Relaxed crystal structures

AgAu8In2 (Immm), relaxed in r2SCAN:
{"group": "Immm", "cell": {"a": 3.966, "b": 8.619, "c": 12.202}, "sites": [["Ag", "2a", 0, 0, 0], ["Au", "4h", 0, 0.2545, 0.5], ["Au", "4j", 0.5, 0, 0.1755], ["Au", "8l", 0, 0.2542, 0.1635], ["In", "4i", 0, 0, 0.3557]]}

Ta6AuIn (P4/mmm), relaxed in r2SCAN:
{"group": "P4/mmm", "cell": {"a": 3.403, "c": 12.579}, "sites": [["Au", "1a", 0, 0, 0], ["In", "1b", 0, 0, 0.5], ["Ta", "2h", 0.5, 0.5, 0.1264], ["Ta", "2g", 0, 0, 0.247], ["Ta", "2h", 0.5, 0.5, 0.3631]]}

Ti6AgIn (Amm2), relaxed in r2SCAN:
{"group": "Amm2", "cell": {"a": 4.81, "b": 5.939, "c": 10.011}, "sites": [["Ti", "2a", 0, 0, 0], ["Ti", "2b", 0.5, 0, 0.3144], ["Ti", "4d", 0, 0.2413, 0.7412], ["Ti", "4e", 0.5, 0.2446, 0.5714], ["Ag", "2a", 0, 0, 0.4864], ["In", "2b", 0.5, 0, 0.8241]]}

Ti6AgIn (P4/mmm), relaxed in r2SCAN:
{"group": "P4/mmm", "cell": {"a": 4.023, "c": 8.738}, "sites": [["Ag", "1a", 0, 0, 0], ["In", "1d", 0.5, 0.5, 0.5], ["Ti", "1c", 0.5, 0.5, 0], ["Ti", "1b", 0, 0, 0.5], ["Ti", "4i", 0, 0.5, 0.2464]]}

Nb8AuIn (P4mm), relaxed in r2SCAN:
{"group": "P4mm", "cell": {"a": 3.399, "c": 15.824}, "sites": [["Au", "1a", 0, 0, 0], ["Nb", "1b", 0.5, 0.5, 0.102], ["Nb", "1a", 0, 0, 0.1963], ["Nb", "1b", 0.5, 0.5, 0.2889], ["In", "1a", 0, 0, 0.399], ["Nb", "1b", 0.5, 0.5, 0.5085], ["Nb", "1a", 0, 0, 0.5997], ["Nb", "1b", 0.5, 0.5, 0.7032], ["Nb", "1a", 0, 0, 0.8052], ["Nb", "1b", 0.5, 0.5, 0.8989]]}

Hf6AgAu (P4/mmm), relaxed in r2SCAN:
{"group": "P4/mmm", "cell": {"a": 3.175, "c": 16.475}, "sites": [["Au", "1a", 0, 0, 0], ["Ag", "1b", 0, 0, 0.5], ["Hf", "2h", 0.5, 0.5, 0.1171], ["Hf", "2g", 0, 0, 0.2487], ["Hf", "2h", 0.5, 0.5, 0.3791]]}

Nb6AuIn (P4/mmm), relaxed in r2SCAN:
{"group": "P4/mmm", "cell": {"a": 6.303, "c": 3.655}, "sites": [["Au", "1a", 0, 0, 0], ["In", "1c", 0.5, 0.5, 0], ["Nb", "2f", 0, 0.5, 0], ["Nb", "4k", 0.2456, 0.2456, 0.5]]}
